Relaxed structures from a DFT study of In on Ru's site at the intrinsic stacking fault on (111) in Ru (Fm-3m)

They can include metastable forms, forms that only their symmetry keeps from distorting, and reference structures, such as a clean host or a free molecule. Many lattices were held, and may come from another functional. Learned potentials proposed many of the starting structures, and made any amorphous part.

A periodic cell with the fault and a point defect at one site (1 In and 131 Ru atoms), relaxed in r2SCAN:
132
Lattice="8.0307 -4.6366 0 0 9.2731 0 0 0 23.9451" pbc="T T T"
Ru 6.691 -2.318 0.047
Ru 0.001 0 0.045
Ru 2.676 0 0.045
Ru 5.355 0 0.042
Ru 8.03 0.001 0.042
Ru 1.338 2.317 0.045
Ru 4.016 2.319 0.047
Ru 6.692 2.317 0.042
Ru 2.678 4.637 0.042
Ru 5.353 4.637 0.042
Ru 1.338 6.954 0.047
Ru 4.016 6.954 0.042
Ru 5.358 -3.091 2.224
Ru 1.338 -0.773 2.221
Ru 4.014 -0.772 2.224
Ru 6.694 -0.776 2.224
Ru 0 1.546 2.221
Ru 2.677 1.546 2.221
Ru 5.35 1.546 2.224
Ru 1.338 3.862 2.224
Ru 4.014 3.86 2.224
Ru 6.694 3.865 2.224
Ru 0.002 6.185 2.224
Ru 2.675 6.185 2.224
Ru 5.341 -1.538 4.401
Ru 8.028 -1.541 4.403
Ru 1.338 0.773 4.413
Ru 4.02 0.773 4.403
Ru 6.692 0.773 4.426
Ru 2.679 3.095 4.403
Ru 5.366 3.098 4.401
Ru 8.028 3.087 4.403
Ru 1.338 5.395 4.401
Ru 4.015 5.409 4.426
Ru 6.688 5.409 4.403
Ru 2.679 7.723 4.403
Ru 6.689 -2.317 6.595
Ru 0.007 0.004 6.583
Ru 2.67 0.004 6.583
Ru 5.361 0.002 6.577
Ru 8.025 0.005 6.577
Ru 1.338 2.31 6.583
Ru 4.018 2.32 6.595
Ru 6.691 2.311 6.577
Ru 2.682 4.641 6.577
Ru 5.347 4.639 6.577
Ru 4.017 6.948 6.577
Ru 1.338 6.951 6.595
Ru 7.958 -3.049 8.692
Ru 2.749 1.587 8.692
Ru 1.338 8.417 8.692
Ru 5.36 -3.077 8.791
Ru 4.007 -0.768 8.811
Ru 6.683 -0.786 8.791
Ru 5.347 1.56 8.791
Ru 1.338 3.854 8.811
Ru 4.025 3.851 8.791
Ru 6.7 3.868 8.811
Ru 0.016 6.181 8.791
Ru 2.661 6.181 8.791
In 1.338 0.773 10.886
Ru 5.355 -1.546 10.969
Ru 8.011 -1.501 10.964
Ru 4.063 0.767 10.964
Ru 6.692 0.773 10.966
Ru 2.696 3.135 10.964
Ru 5.352 3.09 10.969
Ru 8.002 3.052 10.964
Ru 1.338 5.411 10.969
Ru 4.015 5.409 10.966
Ru 6.644 5.404 10.964
Ru 2.706 7.689 10.964
Ru 5.349 -3.089 13.084
Ru 8.015 -3.082 13.144
Ru 4.013 -0.771 13.079
Ru 6.688 -0.77 13.084
Ru 5.358 1.548 13.084
Ru 2.693 1.555 13.144
Ru 1.338 3.861 13.079
Ru 4.02 3.866 13.084
Ru 6.695 3.865 13.079
Ru 0 6.177 13.084
Ru 2.677 6.177 13.084
Ru 1.338 8.482 13.144
Ru 5.358 -1.548 15.237
Ru 1.338 0.773 15.221
Ru 6.692 0.773 15.248
Ru 5.35 3.089 15.237
Ru 1.338 5.414 15.237
Ru 4.015 5.409 15.248
Ru 6.682 -3.848 15.257
Ru 8.012 -1.544 15.257
Ru 4.026 0.789 15.257
Ru 2.696 3.092 15.257
Ru 0.009 7.71 15.257
Ru 2.668 7.71 15.257
Ru 6.697 -2.321 17.446
Ru 4.01 2.315 17.446
Ru 1.338 6.961 17.446
Ru 4.016 -2.315 17.452
Ru 2.685 -0.005 17.457
Ru 5.351 -0.002 17.452
Ru 1.338 2.328 17.457
Ru 6.692 2.321 17.452
Ru 0.003 4.635 17.452
Ru 2.674 4.635 17.452
Ru 5.356 4.635 17.452
Ru 8.022 4.632 17.457
Ru 1.338 -0.77 19.622
Ru 4.016 -0.773 19.619
Ru 6.692 -0.771 19.623
Ru 0.003 1.544 19.622
Ru 2.674 1.544 19.622
Ru 5.355 1.545 19.623
Ru 8.029 1.545 19.623
Ru 1.338 3.864 19.619
Ru 4.015 3.865 19.623
Ru 6.692 3.864 19.619
Ru 2.678 6.181 19.623
Ru 5.352 6.181 19.623
Ru 6.693 -3.863 21.806
Ru 2.676 -1.545 21.806
Ru 5.354 -1.546 21.809
Ru 1.338 0.773 21.803
Ru 4.015 0.774 21.806
Ru 6.692 0.773 21.806
Ru 0 3.09 21.806
Ru 2.677 3.09 21.806
Ru 5.353 3.091 21.809
Ru 1.338 5.41 21.809
Ru 4.015 5.409 21.806
Ru 0.001 7.728 21.806

A periodic cell with the fault and a point defect at one site (1 In and 131 Ru atoms), relaxed in r2SCAN:
132
Lattice="8.0307 -4.6366 0 0 9.2731 0 0 0 23.9451" pbc="T T T"
Ru 4.014 -2.317 0.037
Ru 6.694 -2.318 0.037
Ru 0.002 0.001 0.038
Ru 2.677 0 0.037
Ru 5.352 0.001 0.038
Ru 1.338 2.318 0.037
Ru 4.016 2.318 0.037
Ru 6.691 2.319 0.037
Ru 0 4.635 0.037
Ru 2.677 4.634 0.038
Ru 5.353 4.635 0.037
Ru 1.34 6.956 0.037
Ru 5.354 -3.091 2.239
Ru 8.028 -3.092 2.212
Ru 4.018 -0.775 2.212
Ru 6.683 -0.767 2.213
Ru 2.677 1.546 2.219
Ru 5.357 1.544 2.212
Ru 1.338 3.867 2.212
Ru 4.016 3.867 2.212
Ru 6.702 3.869 2.213
Ru 0 6.182 2.239
Ru 2.677 6.171 2.213
Ru 1.336 8.498 2.212
Ru 6.686 -3.859 4.402
Ru 5.353 -1.554 4.402
Ru 8.023 -1.541 4.42
Ru 1.342 0.775 4.404
Ru 4.011 0.775 4.404
Ru 6.699 0.778 4.402
Ru 2.677 3.086 4.404
Ru 5.362 3.096 4.42
Ru 1.331 5.412 4.402
Ru 4.023 5.412 4.402
Ru 0.001 7.719 4.402
Ru 2.677 7.719 4.42
Ru 2.677 -0.062 6.499
Ru 1.285 2.349 6.499
Ru 4.069 2.349 6.499
Ru 6.704 -2.307 6.586
Ru 0.021 0.012 6.616
Ru 5.332 0.012 6.616
Ru 8.027 -0.016 6.586
Ru 6.681 2.33 6.586
Ru 2.677 4.612 6.616
Ru 5.358 4.621 6.586
Ru 1.354 6.959 6.586
Ru 4 6.959 6.586
In 2.677 1.546 8.737
Ru 5.354 -3.091 8.81
Ru 7.94 -3.102 8.796
Ru 4.071 -0.846 8.796
Ru 6.691 -0.772 8.805
Ru 5.445 1.534 8.796
Ru 1.303 3.948 8.796
Ru 4.051 3.948 8.796
Ru 6.694 3.865 8.805
Ru 0 6.182 8.81
Ru 2.677 6.18 8.805
Ru 1.283 8.427 8.796
Ru 2.677 -1.534 10.966
Ru 5.355 -1.547 10.978
Ru 1.325 0.765 11.028
Ru 4.029 0.765 11.028
Ru 6.694 0.772 10.978
Ru 0.01 3.085 10.966
Ru 2.677 3.107 11.028
Ru 5.344 3.085 10.966
Ru 8.029 3.09 10.978
Ru 1.338 5.411 10.978
Ru 4.016 5.411 10.978
Ru 6.691 5.408 10.978
Ru 5.354 -3.091 13.086
Ru 8.023 -3.09 13.092
Ru 4.019 -0.78 13.092
Ru 6.697 -0.775 13.074
Ru 2.677 1.546 13.096
Ru 5.362 1.546 13.092
Ru 1.334 3.87 13.092
Ru 4.02 3.87 13.092
Ru 6.688 3.861 13.074
Ru 0 6.182 13.086
Ru 2.677 6.187 13.074
Ru 1.335 8.493 13.092
Ru 2.677 -1.539 15.23
Ru 5.356 -1.542 15.248
Ru 1.332 0.769 15.243
Ru 4.022 0.769 15.243
Ru 6.69 0.77 15.248
Ru 0.006 3.088 15.23
Ru 2.677 3.099 15.243
Ru 5.348 3.088 15.23
Ru 8.029 3.094 15.248
Ru 1.342 5.409 15.248
Ru 4.012 5.409 15.248
Ru 6.694 5.406 15.248
Ru 4.018 -2.318 17.449
Ru 6.691 -2.321 17.449
Ru 2.677 0.003 17.449
Ru 5.357 -0.002 17.448
Ru 1.341 2.317 17.449
Ru 4.012 2.317 17.449
Ru 6.694 2.316 17.449
Ru 0.001 4.639 17.449
Ru 2.677 4.64 17.448
Ru 5.352 4.639 17.449
Ru 8.028 4.635 17.448
Ru 1.336 6.955 17.449
Ru 5.354 -3.091 19.61
Ru 1.34 -0.773 19.616
Ru 4.014 -0.773 19.616
Ru 6.694 -0.774 19.618
Ru 0.001 1.547 19.616
Ru 2.677 1.546 19.612
Ru 5.353 1.547 19.616
Ru 1.337 3.862 19.616
Ru 4.016 3.862 19.616
Ru 6.691 3.863 19.618
Ru 0 6.182 19.61
Ru 2.677 6.184 19.618
Ru 6.692 -3.863 21.801
Ru 5.354 -1.546 21.801
Ru 8.03 -1.545 21.806
Ru 1.338 0.772 21.803
Ru 4.016 0.772 21.803
Ru 6.693 0.773 21.801
Ru 2.677 3.092 21.803
Ru 5.355 3.092 21.806
Ru 1.338 5.409 21.801
Ru 4.016 5.409 21.801
Ru 0 7.727 21.801
Ru 2.677 7.726 21.806

A periodic cell with the fault and a point defect at one site (1 In and 131 Ru atoms), relaxed in r2SCAN:
132
Lattice="8.0307 -4.6366 0 0 9.2731 0 0 0 23.9451" pbc="T T T"
Ru 4.005 -2.312 0.03
Ru 6.692 -2.315 0.029
Ru 0 0 0.033
Ru 2.68 -0.002 0.029
Ru 1.339 2.322 0.029
Ru 4.026 2.324 0.03
Ru 6.689 2.316 0.029
Ru 0 4.624 0.03
Ru 5.351 4.635 0.029
Ru 1.342 6.953 0.029
Ru 5.354 0 0.052
Ru 2.677 4.637 0.052
Ru 5.352 -3.09 2.234
Ru 1.333 -0.77 2.218
Ru 4.024 -0.769 2.212
Ru 6.685 -0.767 2.212
Ru 0 1.539 2.218
Ru 2.679 1.547 2.234
Ru 5.353 1.536 2.212
Ru 1.346 3.869 2.212
Ru 4.007 3.867 2.212
Ru 6.698 3.867 2.218
Ru 0 6.18 2.234
Ru 2.678 6.173 2.212
Ru 6.641 -3.834 4.329
Ru 1.39 0.802 4.329
Ru 0 7.668 4.329
Ru 5.349 -1.56 4.41
Ru 2.656 -1.533 4.439
Ru 4.005 0.784 4.41
Ru 6.707 0.776 4.41
Ru 0 3.067 4.439
Ru 2.682 3.077 4.41
Ru 5.375 3.103 4.439
Ru 1.324 5.412 4.41
Ru 4.026 5.421 4.41
Ru 4.015 -2.318 6.591
Ru 6.645 -2.24 6.597
In 0 0 6.601
Ru 2.768 0.001 6.597
Ru 5.354 0 6.585
Ru 6.648 2.238 6.597
Ru 4.015 2.318 6.591
Ru 1.385 2.397 6.597
Ru 0 4.636 6.591
Ru 2.677 4.637 6.585
Ru 5.262 4.638 6.597
Ru 1.383 6.875 6.597
Ru 5.373 -3.102 8.793
Ru 3.997 -0.782 8.811
Ru 6.71 -0.784 8.811
Ru 2.658 1.535 8.793
Ru 5.355 1.567 8.811
Ru 1.321 3.852 8.811
Ru 4.034 3.854 8.811
Ru 0 6.204 8.793
Ru 2.676 6.203 8.811
Ru 1.391 -0.803 8.881
Ru 0 1.606 8.881
Ru 6.64 3.834 8.881
Ru 6.688 -3.861 10.978
Ru 2.684 -1.55 10.968
Ru 5.354 -1.546 10.975
Ru 1.343 0.775 10.978
Ru 4.015 0.773 10.975
Ru 6.693 0.773 10.975
Ru 0 3.099 10.968
Ru 2.677 3.09 10.975
Ru 5.347 3.087 10.968
Ru 1.338 5.409 10.975
Ru 4.016 5.41 10.975
Ru 0 7.723 10.978
Ru 5.354 -3.091 13.075
Ru 1.338 -0.773 13.084
Ru 4.016 -0.772 13.08
Ru 6.691 -0.773 13.08
Ru 0 1.546 13.084
Ru 2.676 1.545 13.075
Ru 5.354 1.545 13.08
Ru 1.339 3.864 13.08
Ru 4.015 3.865 13.08
Ru 6.692 3.864 13.084
Ru 0 6.183 13.075
Ru 2.677 6.181 13.08
Ru 6.696 -3.866 15.244
Ru 2.678 -1.546 15.234
Ru 5.35 -1.541 15.242
Ru 1.335 0.771 15.244
Ru 4.022 0.774 15.242
Ru 6.69 0.767 15.242
Ru 0 3.092 15.234
Ru 2.681 3.096 15.242
Ru 5.353 3.091 15.234
Ru 1.34 5.403 15.242
Ru 4.009 5.411 15.242
Ru 0 7.732 15.244
Ru 4.018 -2.32 17.441
Ru 6.691 -2.32 17.443
Ru 0 0 17.439
Ru 2.676 0.002 17.443
Ru 5.354 0 17.44
Ru 1.339 2.317 17.443
Ru 4.013 2.317 17.441
Ru 6.694 2.318 17.443
Ru 0 4.639 17.441
Ru 2.677 4.637 17.44
Ru 5.355 4.638 17.443
Ru 1.337 6.955 17.443
Ru 5.352 -3.09 19.612
Ru 1.339 -0.773 19.613
Ru 4.016 -0.772 19.612
Ru 6.691 -0.772 19.612
Ru 0 1.546 19.613
Ru 2.679 1.547 19.612
Ru 5.354 1.544 19.612
Ru 1.34 3.864 19.612
Ru 4.015 3.865 19.612
Ru 6.692 3.863 19.613
Ru 0 6.18 19.612
Ru 2.677 6.181 19.612
Ru 6.693 -3.864 21.798
Ru 2.677 -1.545 21.801
Ru 5.355 -1.548 21.798
Ru 1.338 0.772 21.798
Ru 4.013 0.773 21.798
Ru 6.694 0.775 21.798
Ru 0 3.091 21.801
Ru 2.676 3.089 21.798
Ru 5.354 3.091 21.801
Ru 1.337 5.411 21.798
Ru 4.018 5.41 21.798
Ru 0 7.728 21.798

A periodic cell with the fault and a point defect at one site (1 In and 131 Ru atoms), relaxed in r2SCAN:
132
Lattice="8.0307 -4.6366 0 0 9.2731 0 0 0 23.9451" pbc="T T T"
Ru 6.702 -2.309 0.034
Ru 8.028 -0.013 0.034
Ru 6.682 2.327 0.034
Ru 5.357 4.624 0.034
Ru 1.351 6.959 0.034
Ru 4.003 6.959 0.034
Ru 0.021 0.012 0.06
Ru 5.332 0.012 0.06
Ru 2.677 4.612 0.06
Ru 5.354 -3.091 2.229
Ru 7.939 -3.091 2.229
Ru 4.061 -0.853 2.229
Ru 6.693 -0.773 2.229
In 2.677 1.546 2.23
Ru 5.446 1.545 2.229
Ru 1.292 3.944 2.229
Ru 4.061 3.944 2.229
Ru 6.692 3.863 2.229
Ru 0 6.182 2.229
Ru 2.677 6.183 2.229
Ru 1.292 8.421 2.229
Ru 2.677 -1.522 4.406
Ru 5.356 -1.531 4.431
Ru 6.681 0.764 4.431
Ru 0.02 3.079 4.406
Ru 5.333 3.079 4.406
Ru 8.029 3.105 4.431
Ru 1.352 5.404 4.431
Ru 4.002 5.404 4.431
Ru 6.704 5.401 4.431
Ru 1.287 0.743 4.506
Ru 4.067 0.743 4.506
Ru 2.677 3.15 4.506
Ru 6.686 -2.32 6.609
Ru 2.677 0.005 6.605
Ru 5.358 -0.002 6.591
Ru 8.029 0.006 6.609
Ru 1.343 2.316 6.605
Ru 4.011 2.316 6.605
Ru 6.699 2.317 6.609
Ru 2.677 4.641 6.591
Ru 5.356 4.643 6.609
Ru 8.027 4.634 6.591
Ru 1.334 6.95 6.609
Ru 4.02 6.95 6.609
Ru 5.354 -3.091 8.793
Ru 8.028 -3.089 8.817
Ru 4.015 -0.776 8.817
Ru 6.702 -0.778 8.816
Ru 2.677 1.546 8.811
Ru 5.356 1.548 8.817
Ru 1.335 3.865 8.817
Ru 4.019 3.865 8.817
Ru 6.683 3.858 8.816
Ru 0 6.182 8.793
Ru 2.677 6.193 8.816
Ru 1.339 8.497 8.817
Ru 2.677 -1.546 10.969
Ru 5.355 -1.546 10.969
Ru 1.339 0.773 10.969
Ru 4.015 0.773 10.969
Ru 6.693 0.772 10.969
Ru -0.001 3.091 10.969
Ru 2.677 3.091 10.969
Ru 5.354 3.091 10.969
Ru 8.03 3.09 10.969
Ru 1.338 5.41 10.969
Ru 4.016 5.41 10.969
Ru 6.691 5.409 10.969
Ru 5.354 -3.091 13.07
Ru 1.338 -0.772 13.072
Ru 4.015 -0.772 13.072
Ru 6.692 -0.773 13.074
Ru 0.001 1.545 13.072
Ru 2.677 1.546 13.072
Ru 5.353 1.545 13.072
Ru 1.339 3.864 13.072
Ru 4.015 3.864 13.072
Ru 6.693 3.864 13.074
Ru 0 6.182 13.07
Ru 2.677 6.182 13.074
Ru 6.692 -3.862 15.232
Ru 5.353 -1.547 15.232
Ru 8.028 -1.544 15.233
Ru 1.338 0.772 15.233
Ru 4.016 0.772 15.233
Ru 6.693 0.774 15.232
Ru 2.677 3.092 15.233
Ru 5.357 3.093 15.233
Ru 1.337 5.409 15.232
Ru 4.017 5.409 15.232
Ru 0.001 7.727 15.232
Ru 2.677 7.724 15.233
Ru 4.014 -2.318 17.433
Ru 6.694 -2.318 17.433
Ru 0 0 17.435
Ru 2.677 0.001 17.434
Ru 5.354 0 17.435
Ru 1.339 2.318 17.434
Ru 4.015 2.318 17.434
Ru 6.691 2.319 17.433
Ru 0 4.635 17.433
Ru 2.677 4.636 17.435
Ru 5.354 4.635 17.433
Ru 1.34 6.955 17.433
Ru 5.354 -3.091 19.622
Ru 8.027 -3.092 19.598
Ru 4.018 -0.775 19.598
Ru 6.683 -0.767 19.598
Ru 2.677 1.546 19.604
Ru 5.357 1.544 19.598
Ru 1.338 3.867 19.598
Ru 4.016 3.867 19.598
Ru 6.702 3.869 19.598
Ru 0 6.182 19.622
Ru 2.677 6.171 19.598
Ru 1.336 8.498 19.598
Ru 5.356 -1.555 21.787
Ru 8.028 -1.544 21.808
Ru 1.344 0.776 21.794
Ru 4.01 0.776 21.794
Ru 6.701 0.776 21.787
Ru 2.677 3.085 21.794
Ru 5.356 3.092 21.808
Ru 8.029 3.082 21.787
Ru 1.331 5.415 21.787
Ru 4.022 5.415 21.787
Ru 6.683 5.412 21.787
Ru 2.677 7.725 21.808
Ru 2.677 -0.06 23.9
Ru 1.286 2.348 23.9
Ru 4.068 2.348 23.9

A periodic cell with the fault and a point defect at one site (1 In and 131 Ru atoms), relaxed in r2SCAN:
132
Lattice="8.0307 -4.6366 0 0 9.2731 0 0 0 23.9451" pbc="T T T"
Ru 4.015 -2.318 0.044
Ru 6.647 -2.24 0.044
In 0 0 0.044
Ru 2.768 0 0.044
Ru 5.354 0 0.044
Ru 6.647 2.24 0.044
Ru 4.015 2.318 0.044
Ru 1.384 2.397 0.044
Ru 0 4.637 0.044
Ru 2.677 4.637 0.044
Ru 5.263 4.637 0.044
Ru 1.384 6.876 0.044
Ru 5.375 -3.103 2.214
Ru 4.003 -0.783 2.24
Ru 6.707 -0.778 2.24
Ru 2.656 1.533 2.214
Ru 5.351 1.561 2.24
Ru 1.323 3.859 2.24
Ru 4.027 3.853 2.24
Ru 0 6.206 2.214
Ru 2.68 6.198 2.24
Ru 1.393 -0.804 2.317
Ru 0 1.609 2.317
Ru 6.637 3.832 2.317
Ru 6.699 -3.868 4.431
Ru 2.678 -1.546 4.419
Ru 5.353 -1.536 4.436
Ru 1.331 0.769 4.431
Ru 4.024 0.769 4.436
Ru 6.685 0.767 4.436
Ru 0 3.092 4.419
Ru 2.678 3.1 4.436
Ru 5.353 3.091 4.419
Ru 1.346 5.404 4.436
Ru 4.007 5.406 4.436
Ru 0 7.736 4.431
Ru 4.025 -2.324 6.608
Ru 6.689 -2.316 6.609
Ru 0 0 6.602
Ru 2.681 0.001 6.609
Ru 5.354 0 6.585
Ru 1.341 2.321 6.609
Ru 4.006 2.313 6.608
Ru 6.691 2.314 6.609
Ru 0 4.647 6.608
Ru 2.677 4.637 6.585
Ru 5.35 4.638 6.609
Ru 1.339 6.951 6.609
Ru 5.356 -3.092 8.805
Ru 1.339 -0.773 8.806
Ru 4.012 -0.774 8.807
Ru 6.695 -0.775 8.807
Ru 0 1.546 8.806
Ru 2.674 1.544 8.805
Ru 5.354 1.549 8.807
Ru 1.336 3.862 8.807
Ru 4.018 3.863 8.807
Ru 6.691 3.863 8.806
Ru 0 6.185 8.805
Ru 2.676 6.185 8.807
Ru 6.692 -3.864 10.965
Ru 2.677 -1.546 10.962
Ru 5.355 -1.545 10.966
Ru 1.339 0.773 10.965
Ru 4.015 0.772 10.966
Ru 6.692 0.773 10.966
Ru 0 3.091 10.962
Ru 2.676 3.091 10.966
Ru 5.354 3.091 10.962
Ru 1.339 5.41 10.966
Ru 4.015 5.408 10.966
Ru 0 7.727 10.965
Ru 5.354 -3.091 13.072
Ru 1.339 -0.773 13.069
Ru 4.015 -0.772 13.068
Ru 6.692 -0.773 13.068
Ru 0 1.546 13.069
Ru 2.677 1.546 13.072
Ru 5.355 1.545 13.068
Ru 1.339 3.863 13.068
Ru 4.015 3.865 13.068
Ru 6.692 3.864 13.069
Ru 0 6.182 13.072
Ru 2.676 6.182 13.068
Ru 6.691 -3.863 15.228
Ru 2.674 -1.544 15.228
Ru 5.354 -1.549 15.227
Ru 1.339 0.773 15.228
Ru 4.012 0.774 15.227
Ru 6.695 0.775 15.227
Ru 0 3.088 15.228
Ru 2.676 3.088 15.227
Ru 5.356 3.092 15.228
Ru 1.336 5.411 15.227
Ru 4.018 5.41 15.227
Ru 0 7.727 15.228
Ru 4.006 -2.313 17.425
Ru 6.691 -2.314 17.425
Ru 0 0 17.432
Ru 2.681 -0.001 17.425
Ru 5.354 0 17.449
Ru 1.339 2.322 17.425
Ru 4.025 2.324 17.425
Ru 6.689 2.316 17.425
Ru 0 4.626 17.425
Ru 2.677 4.637 17.449
Ru 5.35 4.635 17.425
Ru 1.341 6.952 17.425
Ru 5.353 -3.091 19.615
Ru 1.331 -0.769 19.603
Ru 4.024 -0.769 19.598
Ru 6.685 -0.767 19.598
Ru 0 1.537 19.603
Ru 2.678 1.546 19.615
Ru 5.353 1.536 19.598
Ru 1.346 3.869 19.598
Ru 4.007 3.868 19.598
Ru 6.699 3.868 19.603
Ru 0 6.181 19.615
Ru 2.678 6.173 19.598
Ru 6.637 -3.832 21.717
Ru 1.393 0.804 21.717
Ru 0 7.664 21.717
Ru 5.351 -1.561 21.794
Ru 2.656 -1.533 21.82
Ru 4.003 0.783 21.794
Ru 6.707 0.778 21.794
Ru 0 3.067 21.82
Ru 2.68 3.075 21.794
Ru 5.375 3.103 21.82
Ru 1.323 5.415 21.794
Ru 4.027 5.42 21.794
